Relaxed crystal structures

YRu2 (P63/mmc), no spin, relaxed in r2SCAN:
{"group": "P6_3/mmc", "cell": {"a": 5.227, "c": 8.935}, "sites": [["Y", "4f", "1/3", "2/3", 0.0675], ["Ru", "2a", 0, 0, 0], ["Ru", "6h", 0.8297, 0.6594, 0.25]]}

Gd2Ru3Ir (P63/mmc), relaxed in r2SCAN:
{"group": "P6_3/mmc", "cell": {"a": 5.251, "c": 9.003}, "sites": [["Gd", "4f", "1/3", "2/3", 0.0687], ["Ir", "2a", 0, 0, 0], ["Ru", "6h", 0.8293, 0.6586, 0.25]]}

Gd2ReRu3 (P63/mmc), relaxed in r2SCAN:
{"group": "P6_3/mmc", "cell": {"a": 5.538, "c": 8.147}, "sites": [["Gd", "4f", "1/3", "2/3", 0.0619], ["Re", "2a", 0, 0, 0], ["Ru", "6h", 0.8306, 0.6612, 0.25]]}

Gd2Ru3Os (P63/mmc), relaxed in r2SCAN:
{"group": "P6_3/mmc", "cell": {"a": 5.327, "c": 8.754}, "sites": [["Gd", "4f", "1/3", "2/3", 0.0654], ["Os", "2a", 0, 0, 0], ["Ru", "6h", 0.8298, 0.6596, 0.25]]}

Gd2Re3Ru (P63/mmc), relaxed in r2SCAN:
{"group": "P6_3/mmc", "cell": {"a": 5.257, "c": 9.306}, "sites": [["Gd", "4f", "1/3", "2/3", 0.0614], ["Ru", "2a", 0, 0, 0], ["Re", "6h", 0.8309, 0.6618, 0.25]]}

Gd2MoRu3 (P63/mmc), relaxed in r2SCAN:
{"group": "P6_3/mmc", "cell": {"a": 5.629, "c": 7.993}, "sites": [["Gd", "4f", "1/3", "2/3", 0.0605], ["Mo", "2a", 0, 0, 0], ["Ru", "6h", 0.8309, 0.6618, 0.25]]}

Gd2MnOs3 (P63/mmc), relaxed in r2SCAN:
{"group": "P6_3/mmc", "cell": {"a": 5.342, "c": 8.787}, "sites": [["Gd", "4f", "1/3", "2/3", 0.0693], ["Mn", "2a", 0, 0, 0], ["Os", "6h", 0.8296, 0.6592, 0.25]]}
